Relaxed point defects in Na2Li8O5 (P4/nmm)

Each is one defect in a periodic cell, named by the atoms that it adds and removes. Nearby atoms may have rearranged, and its site needn't be the most stable one. Unless it was free, the lattice is the bulk crystal's, which may come from another functional.

Mg in place of one Li atom (Li127MgNa32O80, charge +1), relaxed in r2SCAN:
240
Lattice="6.5373 6.5373 0 -6.5373 6.5373 0 0 0 24.5137" pbc="T T T"
Li -0.817 0.817 -0.002
Li -2.452 2.451 -0.002
Li 0.817 2.451 -0.002
Li -4.086 4.085 -0.002
Li -0.817 4.085 -0.002
Li 2.452 4.085 -0.002
Li -5.72 5.72 -0.002
Li -2.452 5.72 -0.002
Li 0.817 5.72 -0.002
Li 4.086 5.72 -0.002
Li -4.086 7.354 -0.002
Li -0.817 7.354 -0.002
Li 2.452 7.354 -0.002
Li -2.452 8.989 -0.002
Li 0.817 8.988 -0.002
Li -0.817 10.623 -0.002
O 0.818 0.817 1.144
O -2.451 4.086 1.143
O 0.818 4.086 1.143
O 4.086 4.086 1.144
O -2.451 7.355 1.144
O 0.818 7.355 1.144
O 4.086 7.355 1.144
O 0.818 10.623 1.144
Li -0.816 0.818 2.28
Li -2.45 2.452 2.279
Li 0.818 2.452 2.279
Li -4.085 4.087 2.28
Li -0.816 4.087 2.278
Li 2.452 4.087 2.28
Li -5.719 5.721 2.279
Li -2.451 5.721 2.279
Li 0.818 5.721 2.279
Li 4.087 5.721 2.279
Li -4.085 7.355 2.279
Li -0.817 7.355 2.28
Li 2.452 7.355 2.28
Li -2.451 8.99 2.279
Li 0.818 8.989 2.279
Li -0.816 10.624 2.279
O -0.816 2.452 3.432
O 2.452 2.452 3.432
O -4.085 5.721 3.432
O -0.817 5.721 3.432
O 2.452 5.721 3.432
O 5.721 5.721 3.433
O -0.817 8.989 3.432
O 2.452 8.989 3.432
Li -0.816 0.818 4.562
Li -2.45 2.451 4.559
Li 0.818 2.452 4.561
Li -4.085 4.086 4.561
Li -0.817 4.086 4.556
Li 2.452 4.087 4.561
Li -5.719 5.721 4.561
Li -2.451 5.72 4.561
Li 0.817 5.721 4.559
Li 4.087 5.721 4.559
Li -4.085 7.355 4.558
Li -0.818 7.355 4.562
Li 2.452 7.355 4.561
Li -2.451 8.989 4.561
Li 0.817 8.989 4.558
Li -0.817 10.624 4.556
O 0.818 0.817 5.723
O -2.451 4.085 5.723
O 0.817 4.088 5.722
O 4.087 4.087 5.723
O -2.452 7.355 5.722
O 0.817 7.355 5.723
O 4.087 7.355 5.724
O 0.816 10.622 5.723
Li -0.813 0.818 6.831
Li 0.818 2.453 6.826
Li -4.086 4.085 6.829
Li -0.817 4.086 6.817
Li 2.451 4.088 6.831
Li -5.719 5.721 6.828
Li -2.452 5.72 6.827
Li 0.817 5.724 6.822
Li 4.086 5.724 6.823
Li -4.086 7.355 6.82
Li -0.821 7.355 6.831
Li 2.452 7.355 6.829
Li -2.453 8.99 6.827
Li 0.817 8.985 6.821
Li 4.086 8.986 6.822
Li -0.818 10.623 6.817
O -0.813 2.452 7.973
O 2.45 2.453 7.964
O -4.085 5.718 7.964
O -0.822 5.721 7.972
O 2.451 5.721 7.972
O -0.82 8.987 7.972
O 2.451 8.989 7.971
O -0.813 12.259 7.972
Na -2.434 4.065 8.744
Na 0.793 4.109 8.747
Na 4.106 4.106 8.749
Na 0.793 10.601 8.744
Na -5.71 7.357 8.761
Na -2.467 7.357 8.76
Na 0.821 7.356 8.752
Na 4.085 7.355 8.757
Na 2.447 2.593 10.239
Na -4.095 5.588 10.239
Na -0.847 2.457 10.305
Na -0.798 5.723 10.303
Na 2.451 5.747 10.311
Na 5.702 5.713 10.304
Na -0.793 8.989 10.304
Na 2.449 8.973 10.313
O -2.449 4.088 11.159
O 0.812 4.085 11.159
O -5.704 7.357 11.186
O -2.47 7.355 11.189
O 0.807 7.356 11.163
O 4.097 7.356 11.163
O -2.447 10.624 11.16
O 0.814 10.625 11.16
Li 2.452 4.106 12.249
Li 2.452 10.605 12.248
Li 0.748 2.521 12.255
Li -0.819 4.087 12.258
Li -2.382 5.652 12.254
Li 0.819 5.722 12.255
Li 4.086 5.723 12.256
Mg -4.09 7.354 12.255
Li -0.799 7.355 12.266
Li 2.452 7.355 12.258
Li 5.701 7.355 12.266
Li 0.819 8.989 12.255
Li 4.084 8.988 12.256
Li -2.382 9.059 12.253
Li -0.816 10.624 12.257
Li 0.749 12.19 12.256
O -4.085 5.738 13.327
O -4.085 8.973 13.327
O 2.451 9.001 13.35
O -0.816 2.456 13.354
O -0.819 5.719 13.354
O 2.452 5.71 13.351
O -0.818 8.994 13.354
O -0.815 12.254 13.353
Na -2.455 4.065 14.208
Na 0.808 4.114 14.208
Na 4.092 4.107 14.208
Na 0.836 7.357 14.198
Na 4.061 7.357 14.201
Na 0.819 10.6 14.208
Na 0.676 0.818 14.273
Na -2.318 7.359 14.276
Na -0.839 2.475 15.765
Na -4.087 5.735 15.753
Na -0.795 5.701 15.77
Na 2.45 5.72 15.757
Na 5.699 5.698 15.764
Na -4.091 8.978 15.754
Na -0.794 9.012 15.771
Na 2.452 8.985 15.761
O 0.815 0.818 16.549
O -2.453 4.091 16.54
O 0.817 4.082 16.539
O -2.45 7.354 16.549
O 0.816 7.355 16.541
O 4.085 7.353 16.541
O -2.454 10.618 16.539
O 0.818 10.625 16.54
Li 0.815 2.45 17.684
Li -4.086 4.089 17.681
Li -0.818 4.085 17.695
Li 2.451 4.081 17.682
Li -5.722 5.721 17.683
Li -2.452 5.721 17.684
Li 0.82 5.72 17.688
Li 4.082 5.719 17.688
Li -4.086 7.354 17.693
Li -0.817 7.354 17.685
Li 2.451 7.353 17.684
Li 5.718 7.354 17.682
Li -2.452 8.987 17.684
Li 0.821 8.988 17.69
Li 4.082 8.988 17.688
Li -0.818 10.623 17.695
O -0.82 2.451 18.789
O 2.451 2.45 18.79
O -4.087 5.72 18.79
O -0.816 5.718 18.788
O 2.451 5.718 18.788
O 5.718 5.718 18.788
O -0.816 8.989 18.789
O 2.451 8.989 18.788
Li 2.451 4.084 19.949
Li -0.817 7.353 19.95
Li 2.451 7.353 19.95
Li 5.719 7.353 19.949
Li 2.451 10.623 19.949
Li 0.816 2.45 19.95
Li -0.818 4.085 19.954
Li -2.452 5.719 19.95
Li 0.817 5.718 19.952
Li 4.085 5.718 19.952
Li -4.087 7.353 19.953
Li -2.452 8.987 19.951
Li 0.817 8.988 19.952
Li 4.085 8.988 19.952
Li -0.818 10.622 19.955
Li 0.816 12.256 19.95
O 0.816 0.816 21.078
O -2.453 4.084 21.078
O 0.816 4.084 21.078
O 4.085 4.084 21.078
O -2.452 7.353 21.078
O 0.816 7.353 21.078
O 4.085 7.353 21.078
O 0.816 10.622 21.078
Li 0.816 2.45 22.231
Li -0.818 4.084 22.233
Li 2.45 4.084 22.231
Li -2.453 5.719 22.231
Li 0.816 5.718 22.231
Li 4.085 5.718 22.231
Li -4.087 7.353 22.232
Li -0.818 7.353 22.231
Li 2.45 7.353 22.231
Li 5.719 7.353 22.231
Li -2.453 8.987 22.231
Li 0.816 8.987 22.231
Li 4.084 8.987 22.231
Li -0.818 10.621 22.233
Li 2.45 10.622 22.231
Li 0.816 12.256 22.231
O -0.818 2.45 23.366
O 2.451 2.45 23.366
O -4.086 5.719 23.366
O -0.818 5.719 23.366
O 2.451 5.719 23.366
O 5.719 5.719 23.366
O -0.818 8.988 23.366
O 2.451 8.988 23.366

Mg in place of one Li atom (Li127MgNa32O80, charge -1), loosely relaxed in r2SCAN:
240
Lattice="6.5373 6.5373 0 -6.5373 6.5373 0 0 0 24.5137" pbc="T T T"
Li -0.818 0.817 -0.002
Li -2.453 2.452 -0.002
Li 0.816 2.452 -0.002
Li -5.721 5.72 -0.002
Li -2.453 5.72 -0.002
Li 0.816 5.72 -0.002
Li 4.084 5.72 -0.002
Li -0.818 7.354 -0.002
Li -2.453 8.989 -0.002
Li 0.816 8.989 -0.002
O 0.817 0.818 1.128
O -2.452 4.086 1.128
O 0.817 4.087 1.128
O 4.085 4.087 1.128
O -2.452 7.355 1.128
O 0.817 7.355 1.129
O 4.085 7.355 1.129
O 0.817 10.623 1.128
Li -0.817 0.817 2.27
Li -2.452 2.452 2.268
Li 0.817 2.452 2.269
Li -4.086 4.086 2.27
Li -0.817 4.086 2.267
Li 2.451 4.087 2.27
Li -5.721 5.721 2.269
Li -2.452 5.721 2.269
Li 0.817 5.721 2.268
Li 4.085 5.721 2.268
Li -4.086 7.355 2.268
Li -0.817 7.355 2.27
Li 2.451 7.355 2.27
Li -2.452 8.989 2.269
Li 0.817 8.989 2.268
Li -0.817 10.623 2.267
O -0.818 2.453 3.387
O 2.451 2.452 3.387
O -4.086 5.72 3.387
O -0.818 5.72 3.388
O 2.451 5.721 3.388
O 5.719 5.72 3.388
O -0.817 8.99 3.388
O 2.451 8.988 3.388
Li -0.817 0.818 4.543
Li -2.452 2.452 4.54
Li 0.817 2.454 4.542
Li -4.086 4.086 4.542
Li -0.817 4.086 4.536
Li 2.451 4.087 4.543
Li -5.72 5.72 4.542
Li -2.453 5.72 4.543
Li 0.816 5.721 4.541
Li 4.085 5.722 4.54
Li -4.086 7.355 4.538
Li -0.818 7.355 4.543
Li 2.451 7.355 4.543
Li -2.453 8.991 4.543
Li 0.816 8.99 4.541
Li -0.817 10.624 4.536
O 0.816 0.819 5.655
O -2.451 4.083 5.657
O 0.816 4.09 5.659
O 4.087 4.092 5.657
O -2.451 7.355 5.659
O 0.817 7.356 5.659
O 4.086 7.356 5.66
O 0.816 10.621 5.658
Li -0.812 0.819 6.803
Li 0.818 2.453 6.801
Li -0.818 4.085 6.786
Li 2.452 4.093 6.802
Li -5.72 5.722 6.799
Li -2.454 5.719 6.802
Li 0.816 5.727 6.796
Li 4.085 5.727 6.799
Li -4.088 7.355 6.793
Li -0.822 7.355 6.806
Li 2.451 7.356 6.803
Li -2.454 8.993 6.799
Li 0.816 8.985 6.798
Li 4.085 8.985 6.796
Li -0.818 10.626 6.787
Li 2.451 10.618 6.801
O -0.819 2.452 7.892
O 2.453 2.465 7.874
O -4.09 5.709 7.875
O -0.818 5.718 7.892
O 2.448 5.727 7.901
O 5.723 5.725 7.893
O -0.823 8.991 7.89
O 2.451 8.985 7.901
Na -2.424 4.057 8.742
Na 0.785 4.111 8.747
Na 4.118 4.124 8.745
Na 0.779 10.589 8.743
Na -5.705 7.364 8.763
Na -2.477 7.356 8.766
Na 0.81 7.358 8.75
Na 4.086 7.357 8.752
Na 2.445 2.613 10.208
Na -4.094 5.56 10.205
Na -0.834 2.453 10.305
Na -0.804 5.729 10.306
Na 2.447 5.748 10.311
Na 5.7 5.724 10.307
Na -0.801 8.983 10.305
Na 2.445 8.971 10.315
O 0.814 0.819 11.202
O -2.45 4.072 11.151
O 0.805 4.1 11.153
O 4.086 4.099 11.153
O -2.46 7.355 11.205
O 0.816 7.355 11.155
O 4.081 7.357 11.156
O 0.805 10.611 11.153
Li 2.445 4.107 12.238
Li 2.446 10.599 12.237
Li 0.74 2.527 12.257
Li -0.823 4.087 12.253
Li -2.384 5.647 12.255
Li 0.815 5.726 12.256
Li 4.076 5.725 12.257
Mg -4.095 7.355 12.252
Li -0.798 7.354 12.262
Li 2.447 7.355 12.254
Li 5.692 7.354 12.263
Li 0.816 8.985 12.256
Li 4.074 8.986 12.257
Li -2.385 9.062 12.255
Li -0.823 10.623 12.251
Li 0.74 12.185 12.256
O 2.446 2.447 13.298
O -4.091 5.72 13.299
O -0.836 2.454 13.352
O -0.811 5.717 13.354
O 2.444 5.717 13.35
O 5.705 5.718 13.355
O -0.812 8.991 13.352
O 2.446 8.992 13.353
Na -2.457 4.072 14.201
Na 0.81 4.106 14.202
Na 4.083 4.103 14.197
Na 0.834 7.358 14.196
Na 4.046 7.353 14.198
Na 0.811 10.599 14.198
Na 0.67 0.822 14.289
Na -2.316 7.356 14.294
Na -4.088 5.743 15.739
Na -4.094 8.971 15.735
Na -0.845 2.482 15.764
Na -0.803 5.693 15.766
Na 2.449 5.721 15.754
Na -0.795 9.02 15.764
Na 2.448 8.981 15.758
Na -0.851 12.218 15.769
O 0.797 0.815 16.631
O -2.457 4.081 16.618
O 0.812 4.09 16.618
O 4.08 4.084 16.618
O -2.444 7.357 16.635
O 0.814 7.352 16.611
O 4.083 7.355 16.612
O 0.815 10.62 16.618
Li 0.812 2.45 17.706
Li -4.09 4.089 17.705
Li -0.822 4.085 17.72
Li 2.447 4.079 17.704
Li -2.456 5.719 17.706
Li 0.816 5.72 17.715
Li 4.077 5.719 17.713
Li -4.093 7.354 17.711
Li -0.818 7.352 17.708
Li 2.448 7.353 17.702
Li 5.712 7.352 17.711
Li -2.457 8.988 17.71
Li 0.817 8.986 17.713
Li 4.076 8.987 17.715
Li -0.821 10.622 17.72
Li 0.811 12.256 17.709
O 2.447 5.719 18.849
O 2.447 8.986 18.85
O -0.824 2.452 18.852
O 2.447 2.451 18.853
O -4.09 5.718 18.852
O -0.819 5.717 18.852
O 5.712 5.717 18.854
O -0.818 8.988 18.851
Li 0.813 2.45 19.967
Li -0.82 4.085 19.972
Li 2.448 4.084 19.965
Li -2.454 5.72 19.966
Li 0.814 5.719 19.969
Li 4.081 5.719 19.97
Li -4.089 7.353 19.968
Li -0.82 7.353 19.966
Li 2.448 7.353 19.965
Li 5.717 7.353 19.967
Li -2.454 8.987 19.967
Li 0.814 8.988 19.969
Li 4.082 8.988 19.969
Li -0.821 10.621 19.972
Li 2.448 10.622 19.965
Li 0.813 12.257 19.967
O 0.815 0.817 21.121
O -2.454 4.085 21.12
O 0.814 4.085 21.12
O 4.083 4.085 21.12
O -2.453 7.353 21.12
O 0.815 7.354 21.119
O 4.082 7.354 21.12
O 0.815 10.622 21.12
Li 0.815 2.451 22.24
Li -0.819 4.085 22.242
Li 2.449 4.084 22.24
Li -2.454 5.719 22.24
Li 0.815 5.72 22.24
Li 4.083 5.72 22.24
Li -4.087 7.353 22.24
Li -0.819 7.353 22.24
Li 2.449 7.353 22.24
Li 5.718 7.353 22.24
Li -2.454 8.988 22.24
Li 0.815 8.988 22.24
Li 4.083 8.988 22.24
Li -0.819 10.622 22.242
Li 2.45 10.622 22.239
Li 0.815 12.257 22.24
O -0.819 2.451 23.38
O 2.45 2.451 23.381
O -4.088 5.719 23.381
O -0.819 5.719 23.38
O 2.45 5.72 23.38
O 5.718 5.719 23.38
O -0.819 8.988 23.38
O 2.45 8.988 23.38
Li -4.086 4.085 24.511
Li -0.818 4.085 24.511
Li 2.451 4.085 24.511
Li -4.086 7.354 24.511
Li 2.451 7.354 24.511
Li -0.818 10.623 24.511

Mg in place of one Li atom (Li127MgNa32O80, atomic moments summing to 0.5 μB), loosely relaxed in r2SCAN:
240
Lattice="6.5373 6.5373 0 -6.5373 6.5373 0 0 0 24.5137" pbc="T T T"
Li -0.817 0.817 -0.001
Li -2.452 2.451 -0.001
Li 0.817 2.452 -0.001
Li -4.086 4.085 -0.001
Li -0.817 4.085 -0.001
Li 2.451 4.086 -0.002
Li -5.721 5.72 -0.001
Li -2.452 5.72 -0.001
Li 0.817 5.72 -0.001
Li 4.085 5.72 -0.001
Li -4.086 7.354 -0.001
Li -0.817 7.354 -0.001
Li 2.451 7.354 -0.001
Li -2.452 8.989 -0.001
Li 0.817 8.989 -0.001
Li -0.817 10.623 -0.001
O 0.817 0.818 1.138
O -2.451 4.086 1.139
O 0.817 4.086 1.139
O 4.086 4.087 1.138
O -2.451 7.355 1.138
O 0.817 7.355 1.139
O 4.086 7.355 1.139
O 0.817 10.623 1.139
Li -0.816 0.818 2.279
Li -2.451 2.452 2.277
Li 0.817 2.452 2.278
Li -4.085 4.086 2.278
Li -0.817 4.086 2.276
Li 2.452 4.086 2.278
Li -5.72 5.721 2.278
Li -2.451 5.721 2.278
Li 0.817 5.721 2.277
Li 4.086 5.721 2.277
Li -4.085 7.355 2.277
Li -0.817 7.355 2.279
Li 2.452 7.355 2.279
Li -2.451 8.99 2.278
Li 0.817 8.989 2.277
Li -0.817 10.623 2.276
O -0.817 2.452 3.416
O 2.451 2.452 3.416
O -4.086 5.72 3.416
O -0.817 5.72 3.416
O 2.451 5.721 3.416
O 5.72 5.72 3.416
O -0.817 8.989 3.416
O 2.451 8.988 3.416
Li -0.816 0.817 4.558
Li -2.451 2.451 4.554
Li 0.818 2.452 4.557
Li -4.086 4.086 4.556
Li -0.817 4.086 4.551
Li 2.452 4.087 4.556
Li -5.72 5.72 4.557
Li -2.452 5.72 4.557
Li 0.817 5.721 4.555
Li 4.086 5.721 4.555
Li -4.085 7.355 4.554
Li -0.818 7.355 4.558
Li 2.452 7.355 4.557
Li -2.452 8.99 4.556
Li 0.817 8.989 4.555
Li -0.817 10.623 4.551
O 0.818 0.818 5.694
O -2.45 4.084 5.694
O 0.817 4.089 5.696
O 4.087 4.09 5.694
O -2.451 7.355 5.695
O 0.818 7.355 5.696
O 4.086 7.355 5.697
O 0.816 10.621 5.695
Li -0.811 0.818 6.822
Li 0.818 2.453 6.82
Li -0.817 4.087 6.806
Li 2.453 4.09 6.819
Li -5.72 5.721 6.818
Li -2.453 5.72 6.82
Li 0.818 5.726 6.813
Li 4.086 5.725 6.815
Li -4.086 7.355 6.813
Li -0.821 7.355 6.822
Li 2.452 7.355 6.821
Li -2.453 8.991 6.817
Li 0.817 8.985 6.814
Li 4.086 8.986 6.812
Li -0.817 10.624 6.806
Li 2.452 10.62 6.819
O -0.818 2.452 7.935
O 2.453 2.461 7.922
O -4.089 5.712 7.921
O -0.816 5.722 7.935
O 2.451 5.723 7.94
O 5.722 5.722 7.936
O -0.82 8.988 7.934
O 2.453 8.987 7.939
Na -2.428 4.066 8.748
Na 0.79 4.107 8.758
Na 4.113 4.113 8.752
Na -5.707 7.361 8.772
Na -2.471 7.356 8.773
Na 0.819 7.358 8.76
Na 4.088 7.357 8.762
Na 0.788 10.594 8.751
Na 2.443 2.603 10.233
Na -4.09 5.572 10.229
Na -0.834 2.453 10.309
Na -0.8 5.727 10.311
Na 2.45 5.748 10.317
Na 5.707 5.717 10.312
Na -0.794 8.982 10.31
Na 2.448 8.969 10.319
O -2.446 4.078 11.152
O 0.811 4.095 11.156
O 4.092 4.094 11.151
O -5.709 7.354 11.189
O -2.472 7.356 11.201
O 0.815 7.355 11.156
O 4.091 7.355 11.155
O 0.811 10.617 11.155
Li 2.453 4.107 12.245
Li 2.452 10.602 12.245
Li 0.746 2.521 12.258
Li -0.818 4.086 12.257
Li -2.377 5.647 12.256
Li 0.82 5.725 12.257
Li 4.082 5.724 12.257
Mg -4.096 7.355 12.262
Li -0.797 7.354 12.26
Li 2.452 7.355 12.256
Li 5.701 7.354 12.262
Li 0.822 8.986 12.256
Li 4.081 8.986 12.256
Li -2.378 9.063 12.255
Li -0.817 10.624 12.257
Li 0.746 12.189 12.259
O -4.082 5.728 13.316
O -4.081 8.981 13.315
O -0.828 2.454 13.357
O -0.808 5.718 13.36
O 2.45 5.714 13.357
O 5.712 5.718 13.36
O -0.808 8.991 13.356
O 2.451 8.995 13.357
Na -2.455 4.07 14.201
Na 0.813 4.101 14.203
Na 4.092 4.101 14.199
Na 0.839 7.358 14.194
Na 4.054 7.355 14.195
Na 0.819 10.601 14.202
Na 0.679 0.824 14.269
Na -2.308 7.359 14.282
Na -4.087 5.741 15.737
Na 2.45 5.715 15.75
Na -4.091 8.973 15.735
Na -0.838 2.48 15.754
Na -0.798 5.695 15.764
Na -0.788 9.019 15.761
Na 2.448 8.986 15.753
Na -0.844 12.227 15.76
O 0.805 0.816 16.588
O -2.455 4.085 16.577
O 0.816 4.086 16.579
O 4.083 4.082 16.577
O -2.442 7.357 16.591
O 0.818 7.352 16.573
O 4.084 7.356 16.573
O 0.818 10.626 16.579
Li 0.816 2.45 17.691
Li -4.086 4.09 17.69
Li -0.819 4.085 17.704
Li 2.451 4.079 17.69
Li -5.722 5.722 17.694
Li -2.452 5.721 17.691
Li 0.82 5.72 17.699
Li 4.081 5.719 17.696
Li -4.088 7.354 17.697
Li -0.814 7.353 17.693
Li 2.451 7.354 17.689
Li 5.716 7.353 17.693
Li -2.453 8.988 17.693
Li 0.821 8.988 17.697
Li 4.08 8.988 17.698
Li -0.818 10.623 17.705
O -0.82 2.452 18.816
O 2.45 2.45 18.817
O -4.086 5.72 18.817
O -0.816 5.718 18.817
O 2.451 5.719 18.815
O 5.716 5.718 18.817
O -0.815 8.989 18.816
O 2.451 8.988 18.816
Li -2.452 2.451 19.957
Li 0.816 2.45 19.955
Li -4.086 4.086 19.953
Li -0.817 4.085 19.96
Li 2.451 4.084 19.953
Li -5.721 5.72 19.955
Li -2.452 5.72 19.955
Li 0.817 5.719 19.957
Li 4.085 5.719 19.957
Li -4.086 7.354 19.957
Li -0.817 7.354 19.955
Li 2.451 7.354 19.954
Li 5.719 7.354 19.955
Li -2.452 8.988 19.955
Li 0.817 8.988 19.957
Li -0.818 10.622 19.96
O 0.816 0.816 21.096
O -2.452 4.085 21.095
O 0.817 4.085 21.095
O 4.085 4.085 21.095
O -2.452 7.354 21.095
O 0.817 7.354 21.094
O 4.085 7.354 21.095
O 0.817 10.622 21.095
Li 0.816 2.451 22.233
Li -0.818 4.085 22.235
Li 2.451 4.084 22.233
Li -2.453 5.719 22.233
Li 0.816 5.719 22.234
Li 4.084 5.719 22.234
Li -4.087 7.353 22.235
Li -0.818 7.353 22.234
Li 2.451 7.353 22.233
Li 5.719 7.353 22.234
Li -2.453 8.988 22.233
Li 0.816 8.988 22.234
Li 4.084 8.988 22.234
Li -0.818 10.622 22.236
Li 2.451 10.622 22.233
Li 0.816 12.256 22.233
O -0.818 2.451 23.372
O 2.451 2.451 23.373
O -4.087 5.719 23.373
O -0.818 5.719 23.372
O 2.451 5.72 23.372
O 5.719 5.719 23.373
O -0.818 8.988 23.372
O 2.451 8.988 23.372
